Relaxed surfaces of Ca2AgSi2 (C2/m)

Miller indices refer to the conventional cell with roughly a = 10.8 Å, b = 4.4 Å, c = 10.6 Å, beta = 118.5°. A slab's termination, or an adsorbate's site, needn't be the most stable one. Unless it was free, the lattice is the bulk crystal's, which may come from another functional.

A (010) slab with Ag12Ca8 beyond the crystal's formula (Ag18Ca20Si12), relaxed in r2SCAN:
50
Lattice="10.5924 0 0 5.1359 9.3928 0 0 0 23.8857" pbc="T T F"
Ag 7.747 3.34 7.304
Ag 7.982 6.053 7.304
Ag 11.81 4.542 7.424
Ag 3.918 4.851 7.424
Ca 7.19 0.092 7.596
Ca 10.425 1.85 7.588
Ag 5.138 2.438 7.568
Ag 10.591 6.955 7.568
Ca 5.303 7.543 7.588
Ca 8.538 9.3 7.596
Si 1.207 0.16 9.652
Ca 2.719 2.909 9.721
Ca 13.009 6.484 9.721
Si 14.522 9.232 9.652
Si 5.334 1.184 9.758
Ag 8.044 2.101 9.811
Ca 6.007 4.524 9.751
Ca 9.722 4.869 9.751
Ag 7.684 7.291 9.811
Si 10.394 8.209 9.758
Ca 7.204 0.093 11.943
Ca 10.455 1.778 11.943
Ag 5.077 2.541 11.943
Si 7.872 3.518 11.943
Si 11.944 4.54 11.943
Si 3.784 4.852 11.943
Si 7.856 5.875 11.943
Ag 10.652 6.852 11.943
Ca 5.273 7.615 11.943
Ca 8.524 9.3 11.943
Si 5.334 1.184 14.127
Ag 8.044 2.101 14.075
Ca 6.007 4.524 14.135
Ca 9.722 4.869 14.135
Ag 7.684 7.291 14.075
Si 10.394 8.209 14.127
Si 1.207 0.16 14.234
Ca 2.719 2.909 14.164
Ca 13.009 6.484 14.164
Si 14.522 9.232 14.234
Ca 7.19 0.092 16.29
Ca 10.425 1.85 16.298
Ag 5.138 2.438 16.318
Ag 10.591 6.955 16.318
Ca 5.303 7.543 16.298
Ca 8.538 9.3 16.29
Ag 11.81 4.542 16.462
Ag 3.918 4.851 16.462
Ag 7.747 3.34 16.582
Ag 7.982 6.053 16.582

A (010) slab with Ca8 beyond the crystal's formula (Ag8Ca24Si16), relaxed in r2SCAN:
48
Lattice="10.5924 0 0 5.1359 9.3928 0 0 0 26.1022" pbc="T T F"
Ca 10.417 1.854 7.66
Ca 5.311 7.539 7.66
Ca 7.216 0.019 7.77
Ca 8.512 9.373 7.77
Si 1.182 0.169 9.711
Si 5.3 1.242 9.651
Ag 8.115 2.159 9.741
Ca 6.018 4.359 9.738
Ca 9.71 5.034 9.738
Ag 7.614 7.234 9.741
Si 10.428 8.15 9.651
Si 14.546 9.224 9.711
Ca 2.708 2.856 9.881
Ca 13.02 6.537 9.881
Ca 7.17 0.184 11.932
Si 7.867 3.521 11.934
Si 11.934 4.558 11.916
Si 3.794 4.835 11.916
Si 7.861 5.871 11.934
Ca 8.559 9.209 11.932
Ca 10.442 1.801 11.953
Ag 5.076 2.511 11.977
Ag 10.652 6.882 11.977
Ca 5.286 7.592 11.953
Ag 8.084 2.186 14.125
Ca 2.718 2.896 14.15
Ca 13.01 6.497 14.15
Ag 7.644 7.207 14.125
Si 1.226 0.139 14.187
Si 5.293 1.175 14.168
Ca 5.991 4.512 14.17
Ca 9.738 4.88 14.17
Si 10.435 8.218 14.168
Si 14.502 9.254 14.187
Ca 10.452 1.84 16.221
Ca 5.276 7.552 16.221
Ca 7.142 0.337 16.364
Ag 5.046 2.538 16.361
Si 11.979 4.528 16.392
Si 3.75 4.865 16.392
Ag 10.683 6.855 16.361
Ca 8.586 9.055 16.364
Si 7.86 3.454 16.451
Si 7.868 5.939 16.451
Ca 5.944 4.677 18.332
Ca 9.784 4.716 18.332
Ca 2.743 2.842 18.442
Ca 12.985 6.551 18.442

A (010) slab with Ca6 beyond the crystal's formula (Ag8Ca22Si16), relaxed in r2SCAN:
46
Lattice="10.5924 0 0 5.1359 9.3928 0 0 0 26.1022" pbc="T T F"
Ca 10.419 1.828 7.712
Ca 7.139 0.097 7.78
Ca 8.472 9.333 7.771
Si 1.166 0.1 9.695
Si 5.259 1.234 9.672
Ag 8.119 2.178 9.73
Ca 6.031 4.423 9.741
Si 10.402 8.139 9.659
Si 14.516 9.209 9.662
Ca 9.738 5.003 9.78
Ca 13.042 6.561 9.839
Ca 2.684 2.806 9.881
Ag 7.701 7.311 9.887
Ca 7.176 0.188 11.918
Ca 10.431 1.764 11.943
Si 7.841 3.491 11.93
Si 11.94 4.56 11.888
Si 3.805 4.84 11.858
Si 7.845 5.841 11.945
Ag 5.09 2.528 11.969
Ag 10.652 6.894 11.977
Ca 5.277 7.604 11.969
Ca 8.559 9.266 11.989
Ag 8.071 2.169 14.133
Ca 9.738 4.823 14.113
Ca 13.02 6.485 14.133
Ag 7.644 7.195 14.126
Si 1.221 0.136 14.214
Si 5.319 1.206 14.172
Ca 2.73 2.932 14.159
Ca 5.985 4.508 14.184
Si 10.452 8.248 14.157
Si 14.492 9.249 14.244
Ca 10.476 1.891 16.221
Ag 10.595 6.779 16.215
Ca 5.254 7.528 16.263
Ca 8.559 9.086 16.322
Ca 7.13 0.274 16.361
Ag 5.041 2.518 16.372
Si 7.902 3.462 16.43
Si 11.994 4.596 16.407
Si 3.78 4.88 16.441
Si 7.895 5.95 16.444
Ca 6.021 4.599 18.323
Ca 9.824 4.756 18.331
Ca 2.741 2.868 18.39

A (010) slab with Ag6Ca4 beyond the crystal's formula (Ag14Ca20Si16), relaxed in r2SCAN:
50
Lattice="10.5924 0 0 5.1359 9.3928 0 0 0 23.8857" pbc="T T F"
Ag 7.67 3.335 7.318
Ag 8.059 6.058 7.318
Ca 7.158 0.132 7.612
Ca 10.462 1.967 7.566
Ag 4.963 2.635 7.647
Si 12.01 4.559 7.594
Si 3.718 4.834 7.594
Ag 10.765 6.757 7.647
Ca 5.267 7.426 7.566
Ca 8.57 9.261 7.612
Si 1.203 0.151 9.606
Si 14.525 9.242 9.606
Si 5.328 1.201 9.72
Si 10.401 8.192 9.72
Ag 8.042 2.11 9.808
Ca 2.681 2.883 9.769
Ca 5.967 4.533 9.767
Ca 9.761 4.86 9.767
Ca 13.048 6.509 9.769
Ag 7.686 7.283 9.808
Ca 7.19 0.117 11.943
Ca 10.441 1.756 11.943
Ag 5.052 2.515 11.943
Si 7.877 3.521 11.943
Si 11.962 4.557 11.943
Si 3.766 4.836 11.943
Si 7.851 5.872 11.943
Ag 10.676 6.877 11.943
Ca 5.287 7.637 11.943
Ca 8.538 9.276 11.943
Ag 8.042 2.11 14.077
Ca 2.681 2.883 14.117
Ca 5.967 4.533 14.119
Ca 9.761 4.86 14.119
Ca 13.048 6.509 14.117
Ag 7.686 7.283 14.077
Si 5.328 1.201 14.165
Si 10.401 8.192 14.165
Si 1.203 0.151 14.279
Si 14.525 9.242 14.279
Ag 4.963 2.635 16.239
Ag 10.765 6.757 16.239
Ca 7.158 0.132 16.274
Ca 10.462 1.967 16.32
Si 12.01 4.559 16.292
Si 3.718 4.834 16.292
Ca 5.267 7.426 16.32
Ca 8.57 9.261 16.274
Ag 7.67 3.335 16.568
Ag 8.059 6.058 16.568

A (010) slab with Ag2Ca8 beyond the crystal's formula (Ag22Ca48Si40), relaxed in r2SCAN:
110
Lattice="10.7052 0 0 0.5416 18.5877 0 0 0 28.3186" pbc="T T F"
Ag 5.022 15.47 7.608
Ca 4.16 12.399 7.741
Ca 1.989 15.609 7.714
Ca 9.254 2.97 7.817
Ca 7.079 6.312 7.812
Si 7.075 4.019 9.601
Si 9.25 5.252 9.606
Si 10.055 0.959 9.705
Si 6.262 8.347 9.664
Si 4.961 10.324 9.66
Si 1.962 13.366 9.68
Si 1.184 17.578 9.698
Ca 6.97 0.947 9.812
Ca 3.91 3.148 9.76
Ag 4.944 6.075 9.841
Ca 1.713 6.157 9.751
Ca 1.907 10.316 9.843
Ca 9.506 12.431 9.79
Si 4.103 14.483 9.806
Ca 7.387 15.494 9.759
Ca 4.273 17.582 9.773
Ag 0.659 3.239 9.862
Ca 9.332 8.304 9.861
Ag 6.237 12.583 9.898
Ag 10.638 15.306 9.899
Si 4.651 1.002 11.823
Si 0.974 8.283 11.842
Ca 1.493 0.982 11.934
Ca 9.193 3.069 11.938
Ag 6.079 3.225 11.922
Ag 10.251 6.05 11.924
Ca 7.109 6.211 11.928
Ca 4.141 8.319 11.926
Ca 7.096 10.301 11.941
Si 10.268 10.316 11.854
Si 6.597 17.569 11.882
Si 1.793 4.082 11.956
Si 3.832 5.223 11.952
Ca 4.103 12.346 12.022
Ag 0.967 12.548 11.995
Si 7.397 13.4 11.989
Si 9.459 14.501 11.992
Ag 5.193 15.344 11.984
Ca 2.062 15.521 12.003
Ca 9.762 17.584 11.963
Ca 3.873 3.034 14.127
Ag 0.683 3.252 14.135
Si 7.103 4.094 14.122
Si 9.214 5.202 14.121
Ag 4.934 6.052 14.138
Ca 1.761 6.261 14.134
Si 6.331 8.308 14.148
Ca 9.487 8.334 14.145
Ca 6.836 0.958 14.152
Si 10.002 0.986 14.155
Ca 1.759 10.254 14.174
Si 4.916 10.28 14.17
Ca 9.486 12.326 14.184
Ag 6.313 12.536 14.181
Si 2.033 13.386 14.197
Si 4.144 14.493 14.197
Ag 10.564 15.336 14.183
Ca 7.374 15.553 14.192
Si 1.245 17.602 14.163
Ca 4.411 17.63 14.167
Ca 9.185 3.067 16.316
Ag 6.054 3.243 16.335
Si 1.788 4.087 16.326
Si 3.849 5.188 16.329
Ag 10.28 6.04 16.323
Ca 7.144 6.241 16.297
Ca 1.484 1.003 16.355
Si 4.65 1.019 16.437
Ca 4.151 8.287 16.377
Ca 7.106 10.269 16.392
Ca 4.138 12.377 16.391
Ag 0.996 12.538 16.394
Si 7.415 13.364 16.367
Si 9.454 14.505 16.363
Ag 5.168 15.363 16.396
Ca 2.054 15.519 16.381
Ca 9.754 17.606 16.385
Si 0.978 8.271 16.465
Si 10.273 10.305 16.476
Si 6.596 17.586 16.495
Ag 0.609 3.281 18.42
Ag 5.01 6.004 18.421
Ca 6.973 1.006 18.545
Si 7.144 4.105 18.513
Ca 1.741 6.156 18.528
Ca 9.34 8.272 18.476
Ca 1.915 10.284 18.458
Ag 6.302 12.513 18.477
Ag 10.587 15.349 18.457
Ca 4.277 17.64 18.507
Si 10.063 1.009 18.621
Ca 3.86 3.093 18.559
Si 9.285 5.222 18.638
Ca 9.534 12.431 18.568
Ca 7.337 15.439 18.559
Si 1.192 17.629 18.614
Si 6.286 8.263 18.659
Si 4.985 10.24 18.654
Si 1.997 13.336 18.712
Si 4.172 14.569 18.718
Ca 4.168 12.276 20.507
Ca 1.992 15.618 20.502
Ca 9.258 2.979 20.605
Ca 7.086 6.189 20.577
Ag 6.224 3.118 20.71

A (010) slab with Ca8 beyond the crystal's formula (Ag20Ca48Si40), relaxed in r2SCAN:
108
Lattice="10.5924 0 0 -0.3207 18.7855 0 0 0 26.1022" pbc="T T F"
Ca 4.917 11.417 7.528
Si 2.226 12.896 7.521
Si 2.585 15.205 7.491
Ca -0.1 16.689 7.5
Ca 10.427 1.791 7.616
Ca 1.732 9.717 7.646
Ca 3.079 18.424 7.573
Ca 5.293 7.622 7.664
Ca 8.505 9.485 7.744
Ag 10.336 12.119 7.737
Si 6.576 13.935 7.701
Si 8.82 14.177 7.703
Ag 5.061 16.004 7.699
Ca 6.899 18.678 7.676
Si 5.341 1.255 9.534
Si 1.244 0.045 9.569
Ag 8.09 2.12 9.649
Si 10.382 8.147 9.641
Si 9.122 18.542 9.592
Ca 6.032 4.406 9.681
Ca 9.716 5.056 9.704
Ag 7.621 7.302 9.722
Si 3.895 9.331 9.673
Si 6.284 9.625 9.697
Si 4.995 17.62 9.704
Ca 2.737 2.826 9.763
Ca 2.406 6.609 9.821
Si -0.177 10.55 9.794
Ag 2.546 11.587 9.841
Ag 2.273 16.539 9.781
Ca 7.832 12.28 9.889
Ca 0.521 13.974 9.899
Ca 4.287 14.125 9.875
Ca 7.564 15.861 9.854
Ca 10.453 1.782 11.8
Si 1.354 4.561 11.825
Si 3.799 4.858 11.828
Ca 7.196 0.159 11.854
Ag 5.102 2.524 11.859
Si 7.885 3.535 11.86
Si 7.855 5.896 11.897
Ca 5.27 7.633 11.925
Ag 5.159 16.24 11.946
Ca -0.154 16.983 11.933
Ca 3.088 18.631 11.889
Ag 0.055 6.89 11.972
Ca 8.531 9.228 11.976
Ca 1.726 9.562 12.017
Si 6.49 13.932 12.044
Si 8.899 14.212 12.044
Si 2.423 15.249 12.02
Ca 4.979 11.165 12.055
Ag 10.213 11.911 12.055
Si 2.387 12.889 12.058
Si 5.316 1.201 14.045
Ag 8.084 2.178 14.047
Ca 2.725 2.924 14.047
Si 1.213 0.157 14.058
Ca 5.977 4.528 14.085
Ca 9.765 4.861 14.126
Ag 7.649 7.199 14.13
Si 4.96 17.625 14.082
Si 9.077 18.663 14.058
Ca 2.434 6.456 14.177
Si 10.441 8.194 14.205
Si -0.181 10.554 14.242
Ag 2.602 11.565 14.243
Ca 0.508 13.93 14.248
Ca 4.295 14.244 14.213
Ca 7.538 15.892 14.169
Ag 2.224 16.635 14.156
Si 3.905 9.231 14.274
Si 6.35 9.528 14.277
Ca 7.843 12.307 14.302
Ca 7.183 0.115 16.203
Ca 10.465 1.809 16.213
Ca -0.181 17.014 16.248
Ca 3.096 18.75 16.227
Ag 5.157 2.502 16.261
Si 7.881 3.54 16.308
Ca 5.298 7.48 16.282
Ca 4.967 11.263 16.339
Ag 5.11 16.335 16.322
Si 1.42 4.464 16.406
Si 3.809 4.758 16.429
Ag 0.082 6.787 16.381
Ca 8.58 9.033 16.398
Ca 1.671 9.684 16.421
Si 2.389 15.255 16.399
Si 7.914 5.942 16.461
Ag 10.207 11.969 16.454
Si 6.46 14.044 16.533
Si 8.854 14.333 16.51
Si 2.363 12.834 16.568
Si 1.128 0.154 18.401
Ag 7.96 1.97 18.365
Ca 9.791 4.604 18.358
Ca 2.411 6.467 18.438
Ca 0.484 14.197 18.426
Ag 2.322 16.871 18.403
Si 9.156 18.698 18.399
Ca 5.972 4.372 18.456
Ca 7.869 12.298 18.486
Ca 4.304 14.451 18.53
Si 5.478 1.193 18.581
Ca 2.787 2.672 18.574
Ca 7.483 16.185 18.602
Si 4.798 17.67 18.611

A (010) slab with Ca8 beyond the crystal's formula (Ag20Ca48Si40), relaxed in r2SCAN:
108
Lattice="10.7052 0 0 0.5416 18.5877 0 0 0 28.3186" pbc="T T F"
Ca 1.531 1.061 7.627
Ca 9.716 17.527 7.627
Ca 9.057 3.099 7.729
Ca 2.19 15.488 7.729
Si 9.996 0.974 9.642
Si 1.25 17.614 9.642
Ag 0.692 3.253 9.701
Si 7.14 4.16 9.678
Si 9.332 5.184 9.736
Si 1.915 13.404 9.736
Si 4.107 14.427 9.678
Ag 10.555 15.335 9.701
Ca 3.983 3.137 9.786
Ca 1.691 6.132 9.767
Ca 9.301 8.22 9.754
Si 6.258 8.358 9.841
Si 4.989 10.23 9.841
Ca 1.946 10.368 9.754
Ca 9.555 12.456 9.767
Ca 7.264 15.451 9.786
Ca 6.917 1.043 9.866
Ag 5.192 6.017 9.903
Ag 6.055 12.57 9.903
Ca 4.33 17.544 9.866
Si 0.977 8.292 11.801
Si 10.27 10.295 11.801
Ca 1.486 0.99 11.926
Si 4.652 1.014 11.893
Si 1.769 4.059 11.931
Si 3.823 5.204 11.934
Si 7.424 13.384 11.934
Si 9.478 14.529 11.931
Si 6.595 17.573 11.893
Ca 9.76 17.598 11.926
Ca 9.247 3.06 11.956
Ag 6.097 3.265 11.971
Ag 10.287 6.068 11.975
Ca 7.188 6.235 12.019
Ca 4.09 8.285 11.983
Ca 7.157 10.303 11.983
Ca 4.059 12.353 12.019
Ag 0.96 12.519 11.975
Ag 5.149 15.323 11.971
Ca 2 15.528 11.956
Ca 6.854 0.963 14.159
Si 9.992 0.985 14.159
Ca 3.86 3.037 14.159
Ag 0.687 3.26 14.159
Si 7.171 4.076 14.159
Si 9.251 5.202 14.159
Ag 4.929 6.02 14.159
Ca 1.755 6.243 14.159
Si 6.323 8.316 14.159
Ca 9.509 8.341 14.159
Ca 1.737 10.247 14.159
Si 4.924 10.272 14.159
Ca 9.492 12.345 14.159
Ag 6.318 12.567 14.159
Si 1.996 13.385 14.159
Si 4.076 14.511 14.159
Ag 10.56 15.328 14.159
Ca 7.386 15.55 14.159
Si 1.255 17.603 14.159
Ca 4.393 17.624 14.159
Ag 6.097 3.265 16.347
Ag 10.287 6.068 16.344
Ca 7.188 6.235 16.3
Ca 4.09 8.285 16.335
Ca 7.157 10.303 16.335
Ca 4.059 12.353 16.3
Ag 0.96 12.519 16.344
Ag 5.149 15.323 16.347
Ca 1.486 0.99 16.392
Si 4.652 1.014 16.426
Ca 9.247 3.06 16.363
Si 1.769 4.059 16.387
Si 3.823 5.204 16.385
Si 7.424 13.384 16.385
Si 9.478 14.529 16.387
Ca 2 15.528 16.363
Si 6.595 17.573 16.426
Ca 9.76 17.598 16.392
Si 0.977 8.292 16.517
Si 10.27 10.295 16.517
Ag 5.192 6.017 18.415
Ag 6.055 12.57 18.415
Ca 6.917 1.043 18.453
Ca 3.983 3.137 18.532
Si 6.258 8.358 18.478
Si 4.989 10.23 18.478
Ca 7.264 15.451 18.532
Ca 4.33 17.544 18.453
Ag 0.692 3.253 18.617
Si 7.14 4.16 18.641
Si 9.332 5.184 18.582
Ca 1.691 6.132 18.552
Ca 9.301 8.22 18.564
Ca 1.946 10.368 18.564
Ca 9.555 12.456 18.552
Si 1.915 13.404 18.582
Si 4.107 14.427 18.641
Ag 10.555 15.335 18.617
Si 9.996 0.974 18.677
Si 1.25 17.614 18.677
Ca 9.057 3.099 20.589
Ca 2.19 15.488 20.589
Ca 1.531 1.061 20.691
Ca 9.716 17.527 20.691

A (010) slab with Ag2Ca4 beyond the crystal's formula (Ag10Ca20Si16), relaxed in r2SCAN:
46
Lattice="10.5924 0 0 5.1359 9.3928 0 0 0 26.1022" pbc="T T F"
Ag 4.911 2.469 7.629
Ca 7.204 0.215 7.728
Ca 8.437 9.269 7.71
Si 10.42 8.098 9.617
Si 1.165 0.095 9.692
Ca 5.995 4.547 9.738
Si 14.524 9.284 9.682
Si 5.302 1.127 9.776
Ca 2.676 2.785 9.773
Ca 9.701 4.908 9.774
Ca 13.083 6.58 9.777
Ag 8.018 2.111 9.889
Ag 7.71 7.306 9.882
Si 11.944 4.548 11.806
Si 3.795 4.828 11.844
Ag 5.122 2.524 11.946
Si 7.834 3.53 11.95
Ag 10.631 6.854 11.938
Ca 7.208 0.091 11.987
Ca 10.435 1.765 11.962
Si 7.864 5.883 11.96
Ca 5.283 7.646 11.971
Ca 8.548 9.258 11.979
Ca 2.725 2.932 14.14
Ca 5.953 4.605 14.115
Ca 9.749 4.831 14.123
Ca 13.013 6.443 14.131
Si 10.432 8.207 14.142
Si 5.326 1.166 14.152
Ag 8.038 2.173 14.156
Ag 7.666 7.235 14.164
Si 1.216 0.148 14.297
Si 14.501 9.261 14.258
Ag 5.143 2.586 16.213
Ag 10.586 6.783 16.22
Ca 10.484 1.911 16.329
Si 7.858 3.569 16.326
Ca 5.214 7.51 16.325
Ca 8.595 9.181 16.328
Ca 7.166 0.15 16.364
Si 11.995 4.602 16.41
Si 3.773 4.805 16.42
Si 7.877 5.991 16.485
Ca 5.956 4.482 18.374
Ca 9.86 4.821 18.392
Ag 8.25 2.227 18.473

A (010) slab with Ag2Ca6 beyond the crystal's formula (Ag22Ca46Si40), relaxed in r2SCAN:
108
Lattice="10.7052 0 0 0.5416 18.5877 0 0 0 28.3186" pbc="T T F"
Ag 5.041 15.456 7.603
Ca 2 15.622 7.702
Ca 9.184 3.08 7.811
Ca 4.17 12.363 7.762
Si 7.116 4.128 9.639
Si 1.945 13.352 9.639
Si 10.045 0.984 9.664
Ca 9.275 8.21 9.732
Si 4.976 10.271 9.704
Ca 7.399 15.502 9.746
Si 1.175 17.595 9.67
Ca 6.969 1.001 9.815
Ca 3.922 3.126 9.782
Si 9.305 5.168 9.75
Ag 5.16 6.015 9.844
Ca 1.698 6.164 9.788
Si 6.251 8.337 9.772
Ca 9.485 12.424 9.782
Si 4.086 14.473 9.781
Ca 4.278 17.588 9.764
Ag 0.619 3.25 9.882
Ca 1.88 10.298 9.85
Ag 6.224 12.594 9.895
Ag 10.632 15.306 9.871
Si 4.657 1.011 11.825
Si 0.952 8.271 11.832
Si 10.244 10.285 11.82
Ca 1.487 0.984 11.925
Ag 6.085 3.255 11.946
Si 1.809 4.073 11.946
Si 3.852 5.226 11.915
Ca 7.12 10.291 11.948
Ag 5.193 15.348 11.949
Si 6.603 17.577 11.871
Ca 9.764 17.595 11.943
Ca 9.184 3.042 12.009
Ag 10.26 6.052 11.986
Ca 7.155 6.233 11.983
Ca 4.117 8.293 11.955
Ca 4.097 12.344 12.01
Ag 0.947 12.537 11.959
Si 7.39 13.405 11.986
Si 9.454 14.501 11.978
Ca 2.049 15.523 11.973
Ca 3.874 3.036 14.137
Ag 4.937 6.038 14.138
Ca 1.749 10.253 14.15
Si 2.029 13.381 14.144
Si 1.242 17.604 14.15
Ca 6.835 0.957 14.16
Si 10.005 0.984 14.169
Ag 0.691 3.259 14.151
Si 7.117 4.084 14.165
Si 9.218 5.207 14.175
Ca 1.774 6.257 14.151
Si 6.327 8.316 14.154
Ca 9.498 8.335 14.169
Si 4.919 10.271 14.165
Ca 9.473 12.331 14.167
Ag 6.31 12.549 14.18
Si 4.13 14.504 14.153
Ag 10.556 15.329 14.167
Ca 7.373 15.552 14.182
Ca 4.412 17.631 14.158
Ca 9.197 3.065 16.345
Si 1.792 4.086 16.341
Si 3.857 5.183 16.333
Ca 7.15 6.244 16.308
Ca 4.092 12.354 16.335
Ag 0.987 12.536 16.332
Ca 2.063 15.545 16.31
Ca 1.483 0.993 16.375
Si 4.644 1.011 16.448
Ag 6.054 3.24 16.37
Ag 10.3 6.051 16.359
Ca 4.127 8.296 16.371
Ca 7.13 10.295 16.364
Si 7.395 13.362 16.404
Si 9.438 14.514 16.373
Ag 5.162 15.333 16.373
Ca 9.759 17.604 16.393
Si 1.003 8.302 16.498
Si 10.295 10.317 16.487
Si 6.589 17.577 16.494
Ag 0.615 3.282 18.448
Ag 5.023 5.994 18.423
Ag 10.628 15.337 18.436
Si 7.161 4.114 18.537
Ca 1.762 6.164 18.536
Ca 9.367 8.289 18.469
Si 4.995 10.251 18.547
Ca 9.549 12.423 18.531
Ag 6.087 12.573 18.475
Ca 7.325 15.462 18.537
Ca 4.277 17.587 18.503
Ca 6.968 1 18.555
Si 10.072 0.992 18.648
Ca 3.848 3.085 18.573
Si 6.271 8.317 18.615
Ca 1.972 10.378 18.586
Si 1.942 13.42 18.569
Si 9.302 5.236 18.68
Si 4.131 14.459 18.679
Si 1.201 17.604 18.654
Ca 2.063 15.507 20.508
Ca 9.247 2.966 20.617
Ca 7.077 6.224 20.557
Ag 6.206 3.131 20.716

A (010) slab with Ca2 beyond the crystal's formula (Ag10Ca22Si20), relaxed in r2SCAN:
52
Lattice="10.5924 0 0 5.1359 9.3928 0 0 0 28.3186" pbc="T T F"
Ca 7.188 0.137 7.839
Si 10.39 8.229 9.633
Si 5.385 1.254 9.748
Ca 2.703 2.698 9.724
Si 14.594 9.285 9.693
Si 1.172 0.077 9.78
Ca 6.003 4.45 9.787
Ca 9.731 4.902 9.782
Ag 8.034 2.103 9.886
Ca 13.037 6.598 9.861
Ag 7.815 7.395 9.862
Si 11.939 4.543 11.829
Si 3.791 4.807 11.836
Ca 10.45 1.79 11.949
Si 7.861 5.87 11.929
Ag 10.639 6.886 11.929
Ca 7.186 0.137 12.017
Ag 5.066 2.521 11.986
Si 7.871 3.525 11.966
Ca 5.298 7.582 11.959
Ca 8.557 9.276 11.983
Ca 9.777 4.849 14.147
Ca 13.027 6.454 14.142
Ag 7.674 7.225 14.141
Si 10.424 8.201 14.145
Si 1.193 0.147 14.151
Si 5.305 1.192 14.174
Ag 8.054 2.167 14.178
Ca 2.701 2.939 14.177
Ca 5.951 4.544 14.171
Si 14.535 9.246 14.168
Ca 7.171 0.117 16.335
Ag 10.663 6.872 16.333
Ca 8.542 9.255 16.302
Ca 10.43 1.811 16.36
Ag 5.089 2.507 16.39
Si 7.867 3.523 16.389
Si 7.857 5.867 16.352
Ca 5.279 7.603 16.37
Si 11.937 4.586 16.483
Si 3.79 4.85 16.489
Ag 7.695 7.29 18.433
Ag 7.913 1.998 18.457
Ca 2.692 2.794 18.458
Ca 5.998 4.49 18.536
Ca 9.725 4.943 18.531
Si 14.556 9.316 18.539
Si 1.135 0.107 18.626
Ca 13.025 6.695 18.594
Si 10.343 8.139 18.57
Si 5.339 1.164 18.685
Ca 8.54 9.256 20.48

A (010) slab with Ag3Ca2 beyond the crystal's formula (Ag12Ca20Si18), relaxed in r2SCAN:
50
Lattice="10.5924 0 0 5.1359 9.3928 0 0 0 23.8857" pbc="T T F"
Ag 7.698 3.692 7.338
Si 8.032 6.178 7.452
Ca 5.326 7.367 7.492
Ca 7.155 0.06 7.604
Ca 10.402 1.995 7.593
Si 3.704 4.784 7.597
Ag 10.534 6.672 7.63
Ca 8.545 9.185 7.583
Ag 5.07 2.628 7.668
Si 12.029 4.57 7.656
Si 1.202 0.131 9.593
Si 14.531 9.225 9.604
Si 5.317 1.155 9.724
Ag 8.007 2.119 9.703
Si 10.449 8.182 9.727
Ca 2.708 2.859 9.784
Ca 5.995 4.596 9.759
Ca 9.739 4.846 9.782
Ca 13.046 6.496 9.76
Ag 7.66 7.242 9.815
Ca 7.199 0.124 11.931
Ca 10.427 1.757 11.914
Ag 5.113 2.534 11.932
Si 7.846 3.502 11.897
Si 11.964 4.555 11.942
Si 3.765 4.838 11.944
Si 7.882 5.89 11.989
Ag 10.615 6.859 11.954
Ca 5.302 7.636 11.972
Ca 8.529 9.269 11.955
Ag 8.068 2.151 14.071
Ca 2.682 2.897 14.126
Ca 5.989 4.546 14.104
Ca 9.734 4.796 14.127
Ca 13.021 6.534 14.102
Si 5.28 1.21 14.159
Ag 7.722 7.274 14.183
Si 10.412 8.237 14.162
Si 1.197 0.168 14.282
Si 14.526 9.262 14.292
Si 3.699 4.822 16.23
Ag 10.658 6.765 16.218
Ca 7.184 0.208 16.303
Ag 5.195 2.721 16.256
Si 12.024 4.608 16.288
Ca 5.326 7.398 16.292
Ca 8.573 9.332 16.282
Ca 10.403 2.026 16.393
Si 7.696 3.215 16.433
Ag 8.03 5.701 16.548
